Relaxed crystal structures

Na3CoF6 (P21/c), relaxed in r2SCAN+U:
{"group": "P2_1/c", "cell": {"a": 5.433, "b": 5.715, "c": 9.517, "beta": 124.71}, "sites": [["Na", "2a", 0, 0, 0], ["Na", "4e", 0.2235, 0.0644, 0.745], ["Co", "2d", 0.5, 0, 0.5], ["F", "4e", 0.1632, 0.1758, 0.4511], ["F", "4e", 0.253, 0.7189, 0.4243], ["F", "4e", 0.3969, 0.055, 0.2744]]}

Li3CoF6 (Pna21), relaxed in r2SCAN+U:
{"group": "Pna2_1", "cell": {"a": 9.508, "b": 8.311, "c": 4.995}, "sites": [["Co", "4a", 0.1274, 0.2446, 0], ["Li", "4a", 0.377, 0.3652, 0.5021], ["Li", "4a", 0.1067, 0.4418, 0.4947], ["Li", "4a", 0.3539, 0.5553, 0.0037], ["F", "4a", 0.2297, 0.0701, 0.1449], ["F", "4a", 0.0208, 0.2478, 0.3301], ["F", "4a", 0.2382, 0.2421, 0.6761], ["F", "4a", 0.0204, 0.4065, 0.8472], ["F", "4a", 0.2479, 0.3968, 0.1853], ["F", "4a", 0.01, 0.0804, 0.8218]]}

Li6CoF8 (Fm-3m), relaxed in r2SCAN+U:
{"group": "Fm-3m", "cell": {"a": 8.166}, "sites": [["Co", "4a", 0, 0, 0], ["Li", "24d", 0, 0.25, 0.25], ["F", "8c", 0.25, 0.25, 0.25], ["F", "24e", 0.2445, 0, 0]]}

Li3CoF5 (P21/c), relaxed in r2SCAN+U:
{"group": "P2_1/c", "cell": {"a": 5.079, "b": 12.381, "c": 5.736, "beta": 109.55}, "sites": [["Li", "2a", 0, 0, 0], ["Li", "2c", 0, 0, 0.5], ["Co", "4e", 0.5312, 0.1138, 0.1384], ["Li", "4e", 0.5388, 0.111, 0.6311], ["Li", "4e", 0.0465, 0.2528, 0.1882], ["F", "4e", 0.3242, 0.2528, 0.0337], ["F", "4e", 0.2809, 0.0457, 0.3083], ["F", "4e", 0.2786, 0.0439, 0.8105], ["F", "4e", 0.8159, 0.1405, 0.4702], ["F", "4e", 0.8089, 0.1426, 0.963]]}

Li3CoF5 (P21), relaxed in r2SCAN+U:
{"group": "P2_1", "cell": {"a": 4.98, "b": 12.359, "c": 5.651, "beta": 106.74}, "sites": [["Li", "2a", 0.0288, 0.0026, 0.8792], ["Li", "2a", 0.0295, 0, 0.3609], ["Li", "2a", 0.5767, 0.0971, 0.5046], ["Li", "2a", 0.5119, 0.8878, 0.2415], ["Li", "2a", -0.0018, 0.2779, 0.8758], ["Li", "2a", 0.9665, 0.7635, 0.5992], ["Co", "2a", 0.509, 0.1477, 0.9971], ["Co", "2a", 0.5047, 0.8864, 0.7435], ["F", "2a", 0.2944, 0.2477, 0.7231], ["F", "2a", 0.7051, 0.7426, 0.7986], ["F", "2a", 0.3262, 0.0329, 0.1815], ["F", "2a", 0.7716, 0.9425, 0.5578], ["F", "2a", 0.3119, 0.0351, 0.696], ["F", "2a", 0.7882, 0.9347, 1.0593], ["F", "2a", 0.8212, 0.1356, 0.32], ["F", "2a", 0.2272, 0.8479, 0.4216], ["F", "2a", 0.8134, 0.1359, 0.8253], ["F", "2a", 0.2353, 0.8352, 0.9262]]}

Li3CoF5 (P21), relaxed in HSE06:
{"group": "P2_1", "cell": {"a": 5.001, "b": 12.556, "c": 5.657, "beta": 106.68}, "sites": [["Li", "2a", 0.0227, 0.0085, 0.8766], ["Li", "2a", 0.03, -0.0002, 0.358], ["Li", "2a", 0.581, 0.0929, 0.5021], ["Li", "2a", 0.5153, 0.888, 0.2405], ["Li", "2a", 0.993, 0.2797, 0.8727], ["Li", "2a", 0.9712, 0.7576, 0.6046], ["Co", "2a", 0.5048, 0.1508, 0.9931], ["Co", "2a", 0.5069, 0.8879, 0.7428], ["F", "2a", 0.2859, 0.2485, 0.7193], ["F", "2a", 0.7052, 0.745, 0.8026], ["F", "2a", 0.3242, 0.0346, 0.1751], ["F", "2a", 0.7678, 0.9468, 0.557], ["F", "2a", 0.3139, 0.035, 0.6941], ["F", "2a", 0.7922, 0.9347, 0.0561], ["F", "2a", 0.8178, 0.1335, 0.314], ["F", "2a", 0.231, 0.8494, 0.4231], ["F", "2a", 0.8066, 0.138, 0.8208], ["F", "2a", 0.2452, 0.8316, 0.927]]}

Li3CoF5 (P3), relaxed in HSE06:
{"group": "P3", "cell": {"a": 5.042, "c": 11.754}, "sites": [["Li", "1a", 0, 0, 0], ["Li", "1b", "1/3", "2/3", 0.1736], ["Li", "1c", "2/3", "1/3", 0.4032], ["Li", "3d", 0.0077, 0.3459, 0.8152], ["Li", "3d", 0.3309, 0.3172, 0.6187], ["Co", "1a", 0, 0, 0.2342], ["Co", "1b", "1/3", "2/3", 0.4213], ["Co", "1c", "2/3", "1/3", 0.0258], ["F", "1a", 0, 0, 0.7135], ["F", "1b", "1/3", "2/3", 0.7243], ["F", "1c", "2/3", "1/3", 0.7174], ["F", "3d", 0.0005, 0.3585, 0.5244], ["F", "3d", 0.0116, 0.659, 0.3162], ["F", "3d", 0.3098, 0.0006, 0.1149], ["F", "3d", 0.3385, 0.3085, 0.9124]]}

LiZnCoF6 (P42nm), relaxed in r2SCAN+U:
{"group": "P4_2nm", "cell": {"a": 4.599, "c": 9.189}, "sites": [["Li", "2a", 0, 0, 0], ["Zn", "2a", 0, 0, 0.3374], ["Co", "2a", 0, 0, 0.6695], ["F", "4c", 0.3037, 0.3037, 0.0101], ["F", "4c", 0.3046, 0.3046, 0.3299], ["F", "4c", 0.2886, 0.2886, 0.6706]]}

Li3CoF5 (P3), relaxed in r2SCAN+U:
{"group": "P3", "cell": {"a": 5.009, "c": 11.595}, "sites": [["Li", "1a", 0, 0, 0.995], ["Li", "1b", "1/3", "2/3", 0.1834], ["Li", "1b", "1/3", "2/3", 0.4173], ["Li", "3d", 0.0071, 0.3448, 0.8089], ["Li", "3d", 0.3245, 0.3235, 0.6111], ["Co", "1a", 0, 0, 0.2285], ["Co", "1c", "2/3", "1/3", 0.403], ["Co", "1c", "2/3", "1/3", 0.0206], ["F", "1a", 0, 0, 0.7069], ["F", "1b", "1/3", "2/3", 0.7133], ["F", "1c", "2/3", "1/3", 0.7095], ["F", "3d", -0.0018, 0.3538, 0.5145], ["F", "3d", 0.0216, 0.6613, 0.3108], ["F", "3d", 0.3099, -0.0035, 0.1101], ["F", "3d", 0.3372, 0.3119, 0.9054]]}

Li3CoF5 (P-1), relaxed in r2SCAN+U:
{"group": "P-1", "cell": {"a": 5.824, "b": 5.95, "c": 10.447, "alpha": 81.82, "beta": 81.46, "gamma": 90}, "sites": [["Li", "1a", 0, 0, 0], ["Li", "1d", 0.5, 0, 0], ["Li", "2i", 0.7264, 0.4755, 0.0987], ["Li", "2i", 0.8768, 0.9002, 0.4027], ["Li", "2i", 0.4369, 0.902, 0.3959], ["Li", "2i", 0.8769, 0.397, 0.408], ["Li", "2i", 0.4318, 0.3984, 0.4014], ["Co", "2i", 0.1987, 0.2022, 0.2], ["Co", "2i", 0.1988, 0.6977, 0.1998], ["F", "2i", 0.2495, 0.2347, 0.0052], ["F", "2i", 0.2495, 0.7625, 0.0051], ["F", "2i", 0.9657, 0.9494, 0.2028], ["F", "2i", 0.4294, 0.9486, 0.2057], ["F", "2i", 0.956, 0.4475, 0.2091], ["F", "2i", 0.4371, 0.4471, 0.2109], ["F", "2i", 0.1463, 0.1521, 0.3997], ["F", "2i", 0.6517, 0.1466, 0.4149], ["F", "2i", 0.1463, 0.6481, 0.3992], ["F", "2i", 0.6519, 0.6463, 0.413]]}
